Relaxed structures: I-42m Cu2CdGeTe4(110) on P63/mmc WSe2(0001)

2 cells of Cu2CdGeTe4(110) on 11 of WSe2(0001), with [1-10] along [5-4-10]; the film is strained by +2.6% and −2.7% in the plane and +0.1% along its normal. The learned potential PET-MAD placed the film on the substrate, for up to three pairs of terminations. DFT then relaxed up to 6 Å on each side of the interface, with the rest of the substrate held and the rest of the film rigid, and the same atoms of each slab alone.

The interface (12 Cd, 24 Cu, 12 Ge, 88 Se, 48 Te and 44 W atoms), relaxed in r2SCAN+rVV10:
228
Lattice="-1.6497 8.5719 0 -11.5476 -2.8573 0 0 0 64.8" pbc="T T F"
Se -9.892 -1.912 6.561
Se -11.541 0.946 6.561
Se -8.242 0.946 6.561
Se -4.943 0.946 6.561
Se -1.643 0.946 6.561
Se -9.892 3.803 6.561
Se -6.592 3.803 6.561
Se -3.293 3.803 6.561
Se -8.242 6.66 6.561
Se -4.943 6.66 6.561
Se -1.643 6.66 6.561
W -11.544 -0.959 8.224
W -8.245 -0.959 8.224
W -4.945 -0.959 8.224
W -9.894 1.898 8.224
W -6.595 1.898 8.224
W -3.296 1.898 8.224
W -11.544 4.755 8.224
W -8.245 4.755 8.224
W -4.945 4.755 8.224
W -1.646 4.755 8.224
W -3.296 7.613 8.224
Se -9.894 -1.912 9.885
Se -11.544 0.945 9.885
Se -8.245 0.945 9.885
Se -4.945 0.945 9.885
Se -1.646 0.945 9.885
Se -9.894 3.803 9.885
Se -6.595 3.802 9.885
Se -3.296 3.802 9.885
Se -8.245 6.66 9.885
Se -4.945 6.66 9.885
Se -1.646 6.66 9.885
Se -11.548 -0.952 13.201
Se -8.248 -0.952 13.201
Se -4.949 -0.952 13.201
Se -9.898 1.905 13.201
Se -6.599 1.905 13.201
Se -3.299 1.905 13.201
Se -11.548 4.762 13.201
Se -8.248 4.762 13.201
Se -4.949 4.762 13.201
Se -1.65 4.762 13.201
Se -3.299 7.619 13.201
W -9.898 -1.905 14.867
W -11.548 0.952 14.867
W -8.248 0.952 14.867
W -4.949 0.952 14.867
W -1.65 0.952 14.867
W -9.898 3.81 14.867
W -6.599 3.81 14.867
W -3.299 3.81 14.867
W -8.248 6.667 14.867
W -4.949 6.667 14.867
W -1.65 6.667 14.867
Se -11.548 -0.952 16.533
Se -8.248 -0.952 16.533
Se -4.949 -0.952 16.533
Se -9.898 1.905 16.533
Se -6.599 1.905 16.533
Se -3.299 1.905 16.533
Se -11.548 4.762 16.533
Se -8.248 4.762 16.533
Se -4.949 4.762 16.533
Se -1.65 4.762 16.533
Se -3.299 7.619 16.533
Se -9.898 -1.905 19.742
Se -11.548 0.952 19.742
Se -8.248 0.952 19.742
Se -4.949 0.952 19.742
Se -1.65 0.952 19.742
Se -9.898 3.81 19.742
Se -6.599 3.81 19.742
Se -3.299 3.81 19.742
Se -8.248 6.667 19.742
Se -4.949 6.667 19.742
Se -1.65 6.667 19.742
W -11.548 -0.952 21.409
W -8.248 -0.952 21.409
W -4.949 -0.952 21.409
W -9.898 1.905 21.409
W -6.599 1.905 21.409
W -3.299 1.905 21.409
W -11.548 4.762 21.409
W -8.248 4.762 21.409
W -4.949 4.762 21.409
W -1.65 4.762 21.409
W -3.299 7.619 21.409
Se -9.898 -1.905 23.075
Se -11.548 0.952 23.075
Se -8.248 0.952 23.075
Se -4.949 0.952 23.075
Se -1.65 0.952 23.075
Se -9.898 3.81 23.075
Se -6.599 3.81 23.075
Se -3.299 3.81 23.075
Se -8.248 6.667 23.075
Se -4.949 6.667 23.075
Se -1.65 6.667 23.075
Se -9.898 0.003 26.314
Se -6.61 -0.006 26.317
Se -3.315 -0.003 26.295
Se -1.654 2.849 26.289
Se -11.535 2.854 26.316
Se -8.245 2.86 26.348
Se -4.956 2.854 26.296
Se -13.189 5.715 26.324
Se -9.901 5.697 26.33
Se -6.627 5.714 26.314
Se -3.307 5.719 26.278
W -4.953 4.774 27.946
W -1.671 4.751 27.944
W -8.266 -0.967 27.978
W -4.953 -0.953 27.977
W -11.558 -0.934 27.971
W -9.892 1.887 27.993
W -6.583 1.9 27.984
W -3.301 1.901 27.96
W -11.547 4.753 27.997
W -8.252 4.766 28.01
W -3.317 7.613 27.952
Se -6.611 -0.018 29.63
Se -3.297 -0.001 29.633
Se -0.038 0.014 29.627
Se -11.574 2.817 29.602
Se -4.929 2.886 29.61
Se -1.665 2.863 29.636
Se -3.307 5.715 29.625
Se -9.906 -0.014 29.661
Se -8.217 2.846 29.69
Se -9.909 5.713 29.673
Se -6.583 5.719 29.653
Cu -7.34 2.639 32.002
Cu -1.894 8.476 32.048
Te -5.386 1.118 32.453
Te -11.688 3.958 32.571
Te -2.361 4.47 33.829
Te -7.334 -1.22 33.884
Te -1.629 0.605 34.024
Ge -3.79 2.217 34.18
Te -8.198 3.523 34.191
Ge -10.332 5.103 34.397
Cd -8.933 0.879 34.707
Cd -3.971 6.548 34.671
Cu -6.295 -0.687 36.202
Cu -1.372 5.013 36.182
Cu -0.38 0.767 36.301
Te -5.216 1.671 36.315
Te -11.052 0.348 36.447
Cu -6.859 3.608 36.389
Te -11.915 4.551 36.392
Te -6.075 6.066 36.449
Te -7.443 -0.856 38.522
Te -1.658 0.315 38.519
Ge -9.449 0.804 38.524
Cd -3.675 2.277 38.522
Te -8.257 3.172 38.519
Te -2.494 4.858 38.522
Cd -10.273 5.135 38.522
Ge -4.5 6.519 38.524
Te -11.02 0.357 40.578
Te -6.071 6.071 40.578
Cu -6.141 -0.62 40.714
Cu -0.371 0.805 40.685
Cu -6.97 3.663 40.685
Cu -1.192 5.095 40.714
Te -5.241 1.787 40.824
Te -11.84 4.644 40.824
Te -7.432 -1.114 42.876
Te -1.669 0.572 42.879
Cd -9.448 0.849 42.878
Ge -3.675 2.233 42.881
Te -8.268 3.43 42.879
Te -2.483 4.601 42.876
Ge -10.274 5.09 42.881
Cd -4.499 6.563 42.878
Te -5.246 1.785 44.935
Te -11.845 4.643 44.935
Cu -6.145 -0.623 45.042
Cu -1.196 5.091 45.042
Cu -0.368 0.809 45.071
Cu -6.966 3.666 45.071
Te -11.015 0.358 45.18
Te -6.066 6.073 45.18
Te -7.443 -0.856 47.236
Te -1.658 0.315 47.233
Ge -9.449 0.804 47.238
Cd -3.675 2.277 47.235
Te -8.257 3.172 47.233
Te -2.494 4.858 47.236
Cd -10.273 5.135 47.235
Ge -4.5 6.519 47.238
Te -11.02 0.357 49.292
Te -6.071 6.071 49.292
Cu -6.141 -0.62 49.427
Cu -0.371 0.805 49.398
Cu -6.97 3.663 49.398
Cu -1.192 5.095 49.427
Te -5.241 1.787 49.537
Te -11.84 4.644 49.537
Te -7.432 -1.114 51.589
Te -1.669 0.572 51.593
Cd -9.448 0.849 51.592
Ge -3.675 2.233 51.595
Te -8.268 3.43 51.593
Te -2.483 4.601 51.589
Ge -10.274 5.09 51.595
Cd -4.499 6.563 51.592
Cu -5.984 -0.648 53.642
Te -5.278 1.801 53.623
Te -11.877 4.658 53.623
Cu -1.035 5.066 53.642
Te -10.946 0.286 53.931
Cu -0.544 0.785 53.937
Cu -7.143 3.642 53.937
Te -5.998 6.001 53.931
Cd -3.115 2.088 55.348
Cd -9.714 4.945 55.348
Te -7.434 -0.929 55.739
Te -2.485 4.786 55.739
Ge -9.453 0.764 56.073
Ge -4.504 6.479 56.073
Te -1.442 0.133 56.267
Te -8.04 2.99 56.267
Cu -0.859 4.195 57.433
Cu -7.458 7.052 57.433
Te -10.543 0.077 58.267
Te -5.594 5.791 58.267

The strained slab of I-42m Cu2CdGeTe4(110) alone (12 Cd, 24 Cu, 12 Ge and 48 Te atoms), relaxed in r2SCAN+rVV10:
96
Lattice="-1.6497 8.5719 0 -11.5476 -2.8573 0 0 0 40.32" pbc="T T F"
Te -4.808 1.564 6.939
Te -11.41 4.388 6.951
Cu -6.694 2.787 7.763
Cu -1.749 8.477 7.76
Te -7.274 -1.29 9
Te -2.323 4.431 9.003
Ge -3.741 2.199 9.149
Ge -10.338 5.046 9.153
Te -1.7 0.528 9.452
Te -8.298 3.379 9.461
Cd -8.946 0.686 9.859
Cd -3.997 6.41 9.861
Cu -6.319 -0.661 11.311
Te -5.208 1.705 11.308
Te -11.81 4.568 11.31
Cu -1.368 5.06 11.313
Te -11.081 0.351 11.608
Cu -0.267 0.766 11.557
Cu -6.858 3.619 11.562
Te -6.13 6.063 11.608
Te -7.465 -0.865 13.639
Te -1.68 0.306 13.636
Ge -9.471 0.795 13.641
Cd -3.697 2.268 13.638
Te -8.279 3.163 13.636
Te -2.516 4.849 13.639
Cd -10.295 5.126 13.638
Ge -4.522 6.51 13.641
Te -11.042 0.348 15.695
Te -6.093 6.062 15.695
Cu -6.163 -0.629 15.83
Cu -0.393 0.796 15.802
Cu -6.992 3.654 15.802
Cu -1.214 5.086 15.83
Te -5.263 1.778 15.94
Te -11.862 4.635 15.94
Te -7.454 -1.123 17.992
Te -1.691 0.563 17.996
Cd -9.47 0.84 17.995
Ge -3.697 2.224 17.998
Te -8.29 3.421 17.996
Te -2.505 4.592 17.992
Ge -10.296 5.081 17.998
Cd -4.521 6.554 17.995
Te -5.268 1.776 20.052
Te -11.867 4.634 20.052
Cu -6.167 -0.632 20.158
Cu -0.39 0.8 20.187
Cu -6.988 3.657 20.187
Cu -1.218 5.082 20.158
Te -11.037 0.349 20.297
Te -6.088 6.064 20.297
Te -1.68 0.306 22.349
Te -8.279 3.163 22.349
Te -7.465 -0.865 22.353
Ge -9.471 0.795 22.355
Cd -3.697 2.268 22.352
Te -2.516 4.849 22.353
Cd -10.295 5.126 22.352
Ge -4.522 6.51 22.355
Te -11.042 0.348 24.409
Te -6.093 6.062 24.409
Cu -6.163 -0.629 24.544
Cu -0.393 0.796 24.515
Cu -6.992 3.654 24.515
Cu -1.214 5.086 24.544
Te -5.263 1.778 24.654
Te -11.862 4.635 24.654
Te -7.454 -1.123 26.706
Te -1.691 0.563 26.709
Cd -9.47 0.84 26.709
Ge -3.697 2.224 26.711
Te -8.29 3.421 26.709
Te -2.505 4.592 26.706
Ge -10.296 5.081 26.711
Cd -4.521 6.554 26.709
Te -5.3 1.792 28.74
Te -11.899 4.649 28.74
Cu -6.006 -0.657 28.759
Cu -1.057 5.057 28.759
Te -10.969 0.277 29.047
Te -6.02 5.992 29.047
Cu -0.566 0.776 29.054
Cu -7.165 3.633 29.054
Cd -3.138 2.079 30.465
Cd -9.736 4.936 30.465
Te -7.456 -0.938 30.856
Te -2.507 4.777 30.856
Ge -9.475 0.755 31.19
Ge -4.526 6.47 31.19
Te -1.464 0.124 31.384
Te -8.062 2.981 31.384
Cu -0.881 4.186 32.549
Cu -7.48 7.043 32.549
Te -10.565 0.068 33.384
Te -5.616 5.782 33.384
